Relaxed point defects in SbKY2Te2 (P-3m1)

Each is one defect in a periodic cell, named by the atoms that it adds and removes. Nearby atoms may have rearranged, and its site needn't be the most stable one. Unless it was free, the lattice is the bulk crystal's, which may come from another functional.

Y in place of one Sb atom (K9Sb8Te18Y19, charge +4), loosely relaxed in r2SCAN+rVV10:
54
Lattice="-13.276 0 0 -6.638 -11.4973 0 -6.638 3.8324 11.7061" pbc="T T T"
Sb -17.781 -7.825 0.047
Sb -8.749 -7.839 0.049
Sb -6.641 -3.913 0.019
Y -6.653 -10.365 0.478
Y -15.428 -8.996 1.763
Y -11.115 -8.999 1.763
Y -13.275 -5.204 1.782
Y -8.915 -5.066 1.793
Y -4.356 -5.067 1.783
Y -10.938 -1.508 1.788
Y -2.332 -1.502 1.783
Y -6.641 -1.334 1.801
Y -6.623 -8.111 2.335
Te -17.931 -10.276 3.158
Te -8.61 -10.274 3.164
Te -13.275 -2.567 3.383
Te -13.271 -10.288 3.52
Te -15.504 -6.47 3.491
Te -11.047 -6.471 3.489
Te -8.858 -2.552 3.546
Te -4.414 -2.551 3.54
Te -6.632 -5.831 3.884
K -22.128 -7.74 5.841
K -17.697 -7.743 5.841
K -15.402 -3.935 5.842
K -11.152 -3.934 5.841
K -13.271 -0.078 5.825
K -17.611 0.023 5.831
K -8.938 0.026 5.825
K -13.273 -7.732 5.86
K -6.633 -3.377 5.98
Te -21.987 -5.06 8.053
Te -17.843 -5.065 8.053
Te -15.469 -1.392 8.174
Te -11.069 -1.395 8.171
Te -17.69 2.491 8.209
Te -13.275 2.484 8.167
Te -8.863 2.484 8.2
Te -19.91 -1.129 8.321
Te -13.274 -5.393 8.53
Y -23.976 -6.415 9.667
Y -15.849 -6.427 9.664
Y -19.912 -6.452 9.877
Y -22.099 -2.573 9.886
Y -17.711 -2.574 9.887
Y -13.266 -2.589 9.914
Y -15.457 1.175 9.864
Y -11.093 1.171 9.861
Y -19.914 1.375 9.988
Sb -19.906 -3.894 11.664
Sb -22.119 -0.069 11.673
Sb -17.705 -0.073 11.672
Sb -11.053 3.748 11.679
Sb -15.502 3.751 11.68

Y in place of one Sb atom (K9Sb8Te18Y19, charge +3, atomic moments summing to 0.8 μB), loosely relaxed in r2SCAN+rVV10:
54
Lattice="-13.276 0 0 -6.638 -11.4973 0 -6.638 3.8324 11.7061" pbc="T T T"
Sb -17.781 -7.819 0.045
Sb -8.756 -7.826 0.046
Sb -6.636 -3.897 0.028
Y -6.628 -10.439 0.233
Y -15.452 -8.996 1.768
Y -11.09 -9.001 1.761
Y -13.274 -5.196 1.783
Y -8.891 -5.089 1.802
Y -4.382 -5.092 1.799
Y -10.95 -1.479 1.802
Y -2.33 -1.471 1.782
Y -6.64 -1.326 1.806
Y -6.637 -8.187 2.335
Te -17.911 -10.278 3.205
Te -8.632 -10.284 3.199
Te -13.281 -2.582 3.407
Te -13.272 -10.28 3.514
Te -15.496 -6.463 3.495
Te -11.052 -6.466 3.491
Te -8.858 -2.561 3.541
Te -4.414 -2.559 3.534
Te -6.637 -5.841 3.876
K -22.126 -7.74 5.833
K -17.696 -7.739 5.834
K -11.149 -3.932 5.85
K -13.272 -0.077 5.818
K -17.6 0.032 5.821
K -8.948 0.037 5.819
K -13.272 -7.736 5.86
K -15.405 -3.931 5.854
K -6.63 -3.378 5.95
Te -17.863 -5.055 8.048
Te -21.959 -5.048 8.039
Te -15.464 -1.38 8.184
Te -11.076 -1.383 8.182
Te -17.687 2.506 8.225
Te -13.275 2.488 8.162
Te -8.859 2.503 8.22
Te -19.911 -1.162 8.31
Te -13.271 -5.376 8.527
Y -23.935 -6.378 9.664
Y -15.877 -6.393 9.686
Y -19.912 -6.448 9.885
Y -22.113 -2.583 9.899
Y -17.697 -2.585 9.905
Y -13.27 -2.591 9.946
Y -15.45 1.186 9.879
Y -11.098 1.186 9.876
Y -19.911 1.32 9.97
Sb -19.91 -3.891 11.669
Sb -22.129 -0.072 11.681
Sb -17.694 -0.072 11.682
Sb -15.486 3.756 11.685
Sb -11.088 3.752 11.683

Y in place of one Sb atom (K9Sb8Te18Y19, charge +5, atomic moments summing to 0.4 μB), relaxed in r2SCAN+rVV10:
54
Lattice="-13.276 0 0 -6.638 -11.4973 0 -6.638 3.8324 11.7061" pbc="T T T"
Sb -17.774 -7.826 0.051
Sb -8.758 -7.832 0.05
Sb -6.638 -3.919 0.051
Y -6.653 -10.195 0.273
Y -15.422 -8.996 1.774
Y -11.117 -9 1.773
Y -13.275 -5.213 1.793
Y -8.917 -5.074 1.824
Y -4.356 -5.078 1.816
Y -10.923 -1.506 1.819
Y -2.35 -1.505 1.814
Y -6.638 -1.338 1.824
Y -6.623 -8.088 2.358
Te -17.963 -10.271 3.113
Te -8.574 -10.27 3.114
Te -13.276 -2.572 3.382
Te -13.268 -10.291 3.527
Te -15.5 -6.475 3.505
Te -11.051 -6.475 3.5
Te -8.861 -2.562 3.562
Te -4.414 -2.563 3.56
Te -6.638 -5.816 3.918
K -22.129 -7.764 5.836
K -17.697 -7.758 5.838
K -15.387 -3.941 5.85
K -11.168 -3.941 5.847
K -13.268 -0.076 5.811
K -17.582 0.039 5.827
K -8.96 0.045 5.822
K -13.271 -7.736 5.874
K -6.639 -3.342 5.934
Te -21.939 -5.028 7.999
Te -17.894 -5.023 8
Te -15.454 -1.399 8.18
Te -11.079 -1.401 8.175
Te -17.692 2.497 8.246
Te -13.275 2.481 8.17
Te -8.859 2.494 8.233
Te -19.908 -1.178 8.281
Te -13.277 -5.485 8.707
Y -23.853 -6.394 9.632
Y -15.977 -6.402 9.622
Y -19.913 -6.454 9.866
Y -22.106 -2.579 9.877
Y -17.705 -2.573 9.88
Y -13.264 -2.567 9.934
Y -19.916 1.248 9.923
Y -15.443 1.166 9.875
Y -11.105 1.166 9.871
Sb -19.905 -3.896 11.654
Sb -22.122 -0.073 11.68
Sb -17.705 -0.069 11.68
Sb -15.486 3.744 11.69
Sb -11.064 3.745 11.685

Y in place of one K atom (K8Sb9Te18Y19, charge +2), loosely relaxed in r2SCAN+rVV10:
54
Lattice="-13.276 0 0 -6.638 -11.4973 0 -6.638 3.8324 11.7061" pbc="T T T"
Sb -13.269 -0.004 0.054
Y -15.482 -8.944 1.785
Y -11.065 -8.942 1.786
Y -6.632 -8.933 1.819
Y -13.273 -5.116 1.791
Y -8.831 -5.103 1.778
Y -4.438 -5.102 1.775
Y -11.044 -1.288 1.811
Y -6.633 -1.298 1.776
Y -2.218 -1.285 1.815
Te -13.274 -10.213 3.467
Te -15.48 -6.391 3.469
Te -11.067 -6.39 3.472
Te -6.634 -6.381 3.501
Te -8.839 -2.56 3.502
Te -4.428 -2.56 3.5
Te -17.791 -10.281 3.703
Te -8.749 -10.281 3.706
Te -13.271 -2.44 3.701
K -13.271 -7.67 5.841
K -17.646 -7.582 5.847
K -8.89 -7.584 5.847
K -15.533 -3.92 5.85
K -8.75 0 5.85
K -4.515 -0.005 5.847
K -11.01 -3.916 5.851
K -19.907 -3.832 5.856
Y -13.27 -0.001 5.855
Te -15.382 -1.219 7.992
Te -11.149 -1.219 7.994
Te -13.267 2.435 7.997
Te -22.11 -5.111 8.226
Te -17.697 -5.111 8.229
Te -13.267 -5.121 8.196
Te -19.906 -1.289 8.231
Te -17.698 2.554 8.196
Te -8.836 2.555 8.197
Y -24.345 -6.398 9.92
Y -19.904 -6.383 9.908
Y -15.465 -6.4 9.923
Y -22.113 -2.56 9.914
Y -17.7 -2.561 9.916
Y -13.266 -2.57 9.88
Y -19.907 1.293 9.922
Y -15.495 1.285 9.887
Y -11.045 1.282 9.884
Sb -13.272 0 11.641
Sb -19.909 -3.836 11.702
Sb -15.474 -3.834 11.702
Sb -11.064 -3.835 11.704
Sb -17.691 0 11.701
Sb -8.849 0.002 11.703
Sb -15.483 3.828 11.701
Sb -11.054 3.826 11.703

Te in place of one Sb atom (K24Sb23Te49Y48, charge +1), relaxed in r2SCAN+rVV10:
144
Lattice="6.638 -11.4973 11.7061 -13.276 0 11.7061 -8.8506 -15.3298 0" pbc="T T T"
Sb -6.64 -11.502 0.001
Sb -4.425 -7.665 0
Sb -2.21 -3.829 -0.001
Te 0 0 0
Y -8.851 -12.704 1.822
Y -6.634 -8.931 1.789
Y -4.436 -5.119 1.788
Y -2.277 -1.314 1.821
Te -11.048 -14.063 3.483
Te -6.654 -14.061 3.483
Te -8.851 -10.201 3.518
Te -4.429 -10.221 3.504
Te -6.641 -6.386 3.507
Te -2.218 -6.383 3.503
Te -4.444 -2.565 3.519
Te -0.003 -2.538 3.483
K -0.01 -7.659 5.844
K -6.643 -19.163 5.855
K -13.275 -15.327 5.857
K -8.85 -15.332 5.86
K -4.428 -15.323 5.855
K -11.063 -11.503 5.855
K -6.634 -11.5 5.857
K -2.212 -11.497 5.853
K -8.852 -7.653 5.865
K -4.427 -7.666 5.854
K -6.649 -3.84 5.867
K -2.21 -3.833 5.856
Te -8.852 -20.44 8.198
Te -4.425 -20.444 8.2
Te -15.491 -16.606 8.201
Te -11.064 -16.607 8.198
Te -6.638 -16.608 8.198
Te -2.212 -16.607 8.196
Te -13.275 -12.775 8.198
Te -8.849 -12.776 8.197
Te -4.425 -12.773 8.198
Te 0.003 -12.774 8.2
Te -11.063 -8.944 8.198
Te -6.64 -8.942 8.199
Te -2.213 -8.941 8.199
Te 2.196 -8.933 8.187
Te -8.856 -5.108 8.206
Te -4.426 -5.109 8.198
Y -6.648 -21.702 9.917
Y -2.213 -21.709 9.916
Y -13.272 -17.887 9.915
Y -8.854 -17.88 9.914
Y -4.426 -17.88 9.911
Y -0.005 -17.882 9.912
Y -15.47 -14.054 9.919
Y -11.058 -14.052 9.915
Y -6.638 -14.052 9.915
Y -2.218 -14.052 9.912
Y 2.204 -14.055 9.917
Y -13.27 -10.224 9.919
Y -8.848 -10.225 9.915
Y -4.431 -10.218 9.914
Y -0.019 -10.219 9.916
Y 4.362 -10.184 9.883
Y -11.054 -6.404 9.92
Y -6.634 -6.389 9.916
Y -2.217 -6.385 9.917
Y -8.843 -2.559 9.919
Sb -4.422 -23.001 11.705
Sb -11.063 -19.162 11.706
Sb -6.638 -19.161 11.705
Sb -2.214 -19.162 11.706
Sb -17.707 -15.331 11.707
Sb -13.274 -15.33 11.706
Sb -8.85 -15.33 11.706
Sb -4.427 -15.329 11.705
Sb -0.002 -15.33 11.706
Sb -15.486 -11.498 11.706
Sb -11.062 -11.499 11.707
Sb -6.638 -11.498 11.706
Sb -2.214 -11.498 11.706
Sb 2.218 -11.498 11.706
Sb -13.275 -7.667 11.707
Sb -8.85 -7.667 11.708
Sb -4.426 -7.666 11.706
Sb -0.001 -7.665 11.704
Sb -11.067 -3.827 11.707
Sb -6.637 -3.833 11.708
Y -6.647 -24.27 13.493
Y -13.271 -20.443 13.496
Y -8.854 -20.438 13.497
Y -4.434 -20.425 13.492
Y -19.851 -16.645 13.529
Y -15.47 -16.609 13.496
Y -11.058 -16.61 13.498
Y -6.64 -16.603 13.497
Y -2.219 -16.605 13.493
Y -17.692 -12.773 13.496
Y -13.271 -12.776 13.5
Y -8.851 -12.776 13.498
Y -4.431 -12.776 13.497
Y -0.019 -12.774 13.493
Y -15.484 -8.946 13.501
Y -11.062 -8.948 13.501
Y -6.634 -8.948 13.498
Y -2.216 -8.941 13.498
Y -13.276 -5.12 13.496
Y -8.841 -5.126 13.496
Te -11.063 -21.718 15.214
Te -6.633 -21.721 15.207
Te -17.685 -17.895 15.225
Te -13.275 -17.887 15.214
Te -8.849 -17.886 15.213
Te -4.426 -17.884 15.214
Te -15.491 -14.054 15.213
Te -11.063 -14.055 15.214
Te -6.639 -14.052 15.215
Te -2.214 -14.053 15.214
Te -13.276 -10.221 15.216
Te -8.85 -10.22 15.215
Te -4.424 -10.221 15.215
Te 0.002 -10.222 15.212
Te -11.064 -6.384 15.213
Te -6.637 -6.388 15.214
K -8.84 -22.988 17.546
K -6.637 -19.175 17.547
K -13.279 -22.995 17.556
K -15.478 -19.169 17.568
K -11.061 -19.162 17.559
K -13.276 -15.331 17.56
K -8.855 -15.328 17.556
K -4.425 -15.325 17.557
K -11.06 -11.504 17.557
K -6.638 -11.496 17.553
K -2.214 -11.501 17.555
K -8.845 -7.665 17.557
Te -15.486 -24.291 19.93
Te -11.044 -24.263 19.893
Te -13.271 -20.444 19.909
Te -8.847 -20.442 19.905
Te -11.06 -16.607 19.908
Te -6.637 -16.627 19.894
Te -8.835 -12.768 19.929
Te -4.441 -12.765 19.929
Y -13.211 -25.514 21.591
Y -11.053 -21.709 21.624
Y -8.854 -17.897 21.623
Y -6.637 -14.125 21.591

Sb in place of one Te atom (K24Sb25Te47Y48, charge -1), relaxed in r2SCAN+rVV10:
144
Lattice="6.638 -11.4973 11.7061 -13.276 0 11.7061 -8.8506 -15.3298 0" pbc="T T T"
Sb -2.214 -3.833 0
Y -6.639 -8.946 1.796
Y -4.422 -5.111 1.793
Y -2.208 -1.277 1.798
Y -8.79 -12.807 1.857
Te -11.092 -14.057 3.512
Sb -6.638 -14.051 3.527
Te -8.861 -10.19 3.514
Te -4.419 -10.193 3.511
Te -6.641 -6.38 3.51
Te -2.214 -6.387 3.509
Te -4.432 -2.557 3.512
Te -0.018 -2.575 3.511
K -6.634 -19.146 5.843
K -8.839 -15.319 5.827
K -4.435 -15.323 5.827
K -6.64 -11.508 5.828
K -2.224 -11.503 5.842
K 0 -7.662 5.848
K -13.276 -15.332 5.857
K -11.051 -11.5 5.851
K -8.856 -7.663 5.86
K -4.429 -7.662 5.85
K -6.638 -3.831 5.857
K -2.21 -3.834 5.855
Te -8.841 -20.443 8.2
Te -4.423 -20.437 8.195
Te -15.484 -16.609 8.195
Te -11.055 -16.606 8.196
Te -6.636 -16.608 8.204
Te -2.214 -16.605 8.195
Te -13.272 -12.775 8.196
Te -8.851 -12.773 8.205
Te -4.422 -12.772 8.205
Te 0 -12.774 8.196
Te -11.069 -8.94 8.207
Te -6.636 -8.944 8.196
Te -2.21 -8.943 8.195
Te 2.213 -8.944 8.196
Te -8.846 -5.109 8.197
Te -4.422 -5.11 8.198
Y -6.619 -21.725 9.924
Y -2.209 -21.724 9.927
Y -13.274 -17.878 9.913
Y -8.846 -17.885 9.914
Y -4.424 -17.887 9.915
Y -0.002 -17.888 9.915
Y -6.638 -14.051 9.913
Y -2.211 -14.052 9.914
Y -15.495 -14.049 9.926
Y -11.065 -14.05 9.915
Y 2.218 -14.049 9.918
Y -13.292 -10.227 9.925
Y -8.852 -10.218 9.914
Y -4.425 -10.219 9.914
Y 0.006 -10.219 9.915
Y 4.436 -10.218 9.928
Y -11.064 -6.369 9.924
Y -6.64 -6.387 9.914
Y -2.208 -6.387 9.914
Y -8.857 -2.547 9.927
Sb -4.415 -22.999 11.719
Sb 0 -22.983 11.701
Sb -11.061 -19.163 11.706
Sb -6.639 -19.162 11.706
Sb -2.214 -19.159 11.707
Sb 2.211 -19.159 11.706
Sb -17.687 -15.336 11.701
Sb -13.273 -15.33 11.705
Sb -8.851 -15.328 11.707
Sb -4.424 -15.329 11.705
Sb 0 -15.329 11.707
Sb -15.498 -11.505 11.719
Sb -11.061 -11.494 11.706
Sb -6.635 -11.497 11.708
Sb -2.211 -11.497 11.706
Sb 2.211 -11.497 11.708
Sb 6.628 -11.502 11.703
Sb -13.272 -7.666 11.705
Sb -8.85 -7.666 11.705
Sb -4.424 -7.664 11.705
Sb -0.001 -7.664 11.705
Sb -11.061 -3.821 11.719
Sb -6.632 -3.833 11.703
Y -6.63 -24.271 13.497
Y -13.277 -20.438 13.496
Y -8.848 -20.441 13.496
Y -4.422 -20.446 13.496
Y -15.489 -16.605 13.501
Y -11.066 -16.605 13.495
Y -6.637 -16.609 13.495
Y -2.214 -16.609 13.497
Y -13.282 -12.773 13.494
Y -8.853 -12.773 13.494
Y -4.424 -12.775 13.495
Y 0.002 -12.775 13.498
Y -15.491 -8.947 13.494
Y -11.064 -8.94 13.496
Y -6.64 -8.939 13.494
Y -2.21 -8.943 13.495
Y -13.272 -5.106 13.495
Y -8.853 -5.103 13.493
Y -19.912 -16.538 13.561
Y -17.761 -12.81 13.562
Te -11.064 -21.717 15.215
Te -6.64 -21.716 15.219
Te -17.678 -17.907 15.216
Te -13.266 -17.889 15.216
Te -8.852 -17.884 15.214
Te -4.43 -17.878 15.216
Te -15.457 -14.059 15.217
Te -11.056 -14.053 15.215
Te -2.215 -14.051 15.216
Te -6.639 -14.05 15.214
Te -13.274 -10.218 15.216
Te -8.848 -10.219 15.216
Te -4.428 -10.219 15.215
Te -0.006 -10.22 15.216
Te -11.06 -6.387 15.217
Te -6.633 -6.392 15.214
K -13.275 -22.995 17.566
K -8.852 -22.997 17.563
K -15.483 -19.164 17.56
K -11.061 -19.163 17.563
K -6.638 -19.161 17.562
K -13.271 -15.333 17.56
K -8.849 -15.33 17.562
K -4.427 -15.326 17.564
K -11.062 -11.498 17.561
K -6.637 -11.496 17.567
K -2.214 -11.496 17.564
K -8.846 -7.664 17.563
Te -15.484 -24.273 19.909
Te -11.065 -24.273 19.908
Te -13.274 -20.437 19.902
Te -8.852 -20.437 19.903
Te -11.062 -16.606 19.906
Te -6.641 -16.605 19.904
Te -8.852 -12.776 19.901
Te -4.425 -12.77 19.907
Y -13.274 -25.55 21.643
Y -11.065 -21.725 21.635
Y -8.848 -17.886 21.626
Y -6.631 -14.044 21.635
